Relaxed crystal structures

Mg2HgZn2Se5 (C2), relaxed in r2SCAN+rVV10:
{"group": "C2", "cell": {"a": 12.968, "b": 5.857, "c": 9.299, "beta": 134.85}, "sites": [["Hg", "2a", 0, 0, 0], ["Mg", "4c", 0.197, -0.0001, 0.7939], ["Zn", "4c", 0.3979, 0.0016, 0.595], ["Se", "4c", 0.0979, 0.272, 0.8878], ["Se", "4c", 0.2925, 0.2433, 0.6792], ["Se", "2b", 0, 0.7337, 0.5]]}
